Relaxed structures from a DFT study of gaseous IrF2Cl; name: chlorodifluoroiridium

They can include metastable forms and fragments. An ion may have rearranged or come apart. Learned potentials proposed many of the starting structures.

The neutral form of IrF2Cl (1 Cl, 2 F and 1 Ir atoms, triplet), relaxed in ωB97X-D3(BJ):
4
pbc="F F F"
Ir -0.364 -0.142 0.121
F -0.89 -0.925 -1.457
F -0.323 0.45 1.862
Cl 1.578 0.617 -0.526

The cation of IrF2Cl (1 Cl, 2 F and 1 Ir atoms, charge +1, quartet), relaxed in ωB97X-D3(BJ):
4
pbc="F F F"
Ir -0.344 -0.089 0.102
F -0.958 -0.792 -1.448
F -0.307 0.465 1.824
Cl 1.608 0.416 -0.478

The anion of IrF2Cl (1 Cl, 2 F and 1 Ir atoms, charge -1, doublet), relaxed in ωB97X-D3(BJ):
4
pbc="F F F"
Ir -0.439 -0.168 0.143
F -0.835 -0.993 -1.567
F -0.297 0.563 1.934
Cl 1.57 0.598 -0.51
